Relaxed surfaces of SbSn2 (I41/amd)

Miller indices refer to the conventional cell with roughly a = 5.9 Å, c = 9.6 Å. A slab's termination, or an adsorbate's site, needn't be the most stable one. Unless it was free, the lattice is the bulk crystal's, which may come from another functional.

A (100) slab (10 Sb and 20 Sn atoms), relaxed in r2SCAN+rVV10:
30
Lattice="5.9334 0 0 0 9.435 0 0 0 26.1468" pbc="T T F"
Sb 2.967 2.487 7.015
Sb 0 9.306 7.015
Sn 0 3.039 7.289
Sn 2.967 5.546 7.307
Sn 0 6.248 7.307
Sn 2.967 8.755 7.289
Sn 0 0.735 9.951
Sn 2.967 1.624 9.951
Sn 0 3.95 10.169
Sb 2.967 4.716 10.161
Sb 0 7.078 10.161
Sn 2.967 7.843 10.169
Sb 2.967 2.361 13.073
Sn 0 3.033 13.073
Sn 2.967 5.541 13.073
Sn 0 6.253 13.073
Sn 2.967 8.761 13.073
Sb 0 9.432 13.073
Sn 0 3.95 15.978
Sb 2.967 4.716 15.986
Sb 0 7.078 15.986
Sn 2.967 7.843 15.978
Sn 0 0.735 16.196
Sn 2.967 1.624 16.196
Sn 2.967 5.546 18.839
Sn 0 6.248 18.839
Sn 0 3.039 18.858
Sn 2.967 8.755 18.858
Sb 2.967 2.487 19.132
Sb 0 9.306 19.132

A (101) slab (6 Sb and 12 Sn atoms), relaxed in r2SCAN+rVV10:
18
Lattice="5.9334 0 0 -2.9667 5.5728 0 0 0 28.0926" pbc="T T F"
Sb 2.967 1.83 7.017
Sn 0 2.366 7.733
Sn 2.967 4.268 8.691
Sn 0 5.186 8.965
Sn 0 1.701 10.608
Sb 2.967 2.378 10.947
Sb 0 4.364 12.105
Sn 2.967 4.977 12.543
Sn 2.967 1.437 13.871
Sn 0 2.229 14.222
Sn 2.967 4.262 15.549
Sb 0 4.875 15.987
Sb 0 1.289 17.145
Sn 2.967 1.965 17.485
Sn 0 4.053 19.127
Sn 2.967 4.971 19.401
Sn 2.967 1.3 20.359
Sb 0 1.836 21.075

A (001) slab (12 Sb and 24 Sn atoms), relaxed in r2SCAN+rVV10:
36
Lattice="8.3911 0 0 0 8.3911 0 0 0 28.4324" pbc="T T F"
Sb 0.407 0.387 7.125
Sn 6.411 1.846 8.083
Sn 1.857 6.381 8.066
Sn 8.304 4.153 8.842
Sn 4.181 8.265 8.801
Sb 2.011 1.976 9.019
Sb 6.137 6.112 9.541
Sn 0.021 8.373 10.079
Sn 4.125 4.09 10.229
Sn 6.237 2.124 11.123
Sn 2.157 6.2 11.118
Sb 4.206 0.005 11.811
Sb 0.056 4.163 11.855
Sn 6.289 6.275 12.522
Sn 2.1 2.055 12.649
Sn 4.207 4.184 13.373
Sn 0.003 8.375 13.415
Sb 6.298 2.1 14.201
Sb 2.086 6.296 14.196
Sn 4.206 0.013 15.022
Sn 0.005 4.216 14.984
Sn 2.101 2.142 15.754
Sn 6.289 6.315 15.875
Sb 0.054 0.032 16.542
Sb 4.208 4.192 16.584
Sn 6.236 2.07 17.281
Sn 2.155 6.383 17.273
Sn 4.124 0.1 18.166
Sn 0.011 4.217 18.318
Sb 6.139 6.47 18.857
Sb 2.012 2.216 19.364
Sn 8.304 0.039 19.556
Sn 4.182 4.315 19.596
Sn 6.411 2.34 20.324
Sn 1.859 6.198 20.324
Sb 0.412 3.799 21.268

A (301) slab (12 Sb and 24 Sn atoms), relaxed in r2SCAN+rVV10 with the first 14 atoms held:
36
Lattice="5.9334 0 0 -2.9667 14.46 0 0 0 25.4105" pbc="T T F"
Sb 2.967 4.008 10.528
Sb 0 6.317 11.011
Sn 2.967 7.064 11.168
Sn 0 9.373 11.652
Sn 2.967 10.187 11.823
Sn 0 12.496 12.307
Sb 2.967 13.243 12.463
Sb 2.967 1.091 12.947
Sn 0 1.838 13.104
Sn 2.967 4.147 13.588
Sn 0 4.961 13.758
Sn 2.967 7.27 14.242
Sb 0 8.017 14.399
Sb 2.967 10.325 14.883
Sb 2.966 2.205 7.104
Sn 0.001 2.19 7.798
Sn 2.967 5.073 7.836
Sn 0.001 5.981 8.131
Sn 2.967 8.432 8.494
Sb 0 8.997 8.612
Sb 2.969 11.445 9.062
Sn 0.003 12.159 9.297
Sn 2.967 0.816 9.75
Sn 2.967 14.374 9.741
Sn 0.005 3.295 10.549
Sn -0.005 11.039 14.861
Sn 2.966 13.518 15.661
Sn 0 14.42 15.67
Sn -0.003 2.175 16.114
Sb 2.965 2.889 16.348
Sb 0 5.337 16.798
Sn 2.966 5.901 16.916
Sn -0.001 8.353 17.279
Sn 2.967 9.261 17.575
Sn -0.001 12.144 17.612
Sb 2.967 12.129 18.306

A (116) slab (16 Sb and 32 Sn atoms), relaxed in r2SCAN+rVV10 with the first 24 atoms held:
48
Lattice="8.3911 0 0 0 13.4417 0 0 0 24.63" pbc="T T F"
Sn 0 2.216 10.128
Sb 2.098 4.448 10.106
Sn 0 6.68 10.085
Sn 2.098 8.936 10.128
Sb 0 11.169 10.106
Sn 2.098 13.401 10.085
Sb 6.293 0.519 11.579
Sn 4.196 2.751 11.557
Sn 6.293 5.008 11.6
Sb 4.196 7.24 11.579
Sn 6.293 9.472 11.557
Sn 4.196 11.729 11.6
Sn 2.098 5.544 13.03
Sn 0 12.264 13.03
Sn 2.098 1.079 13.073
Sb 0 3.311 13.051
Sn 0 7.8 13.073
Sb 2.098 10.032 13.051
Sn 6.293 1.615 14.502
Sn 4.196 3.871 14.545
Sb 6.293 6.103 14.524
Sn 4.196 8.336 14.502
Sn 6.293 10.592 14.545
Sb 4.196 12.824 14.524
Sb 8.127 5.705 7.16
Sb 2.362 12.426 7.16
Sn 1.76 3.48 7.312
Sn 0.337 10.201 7.312
Sn 0.168 0.934 7.383
Sn 1.929 7.655 7.383
Sb 4.213 1.772 8.594
Sb 6.276 8.493 8.594
Sn 4.248 6.274 8.742
Sn 6.241 12.995 8.742
Sn 6.248 3.967 8.761
Sn 4.241 10.688 8.761
Sn 0.052 4.278 15.888
Sn 2.052 6.584 15.869
Sn 2.046 10.998 15.888
Sn 0.046 13.305 15.869
Sb 2.081 2.059 16.036
Sb 0.017 8.779 16.036
Sn 6.125 2.897 17.247
Sn 4.364 9.617 17.247
Sn 4.533 0.351 17.318
Sn 5.956 7.071 17.318
Sb 3.931 4.846 17.47
Sb 6.558 11.567 17.47
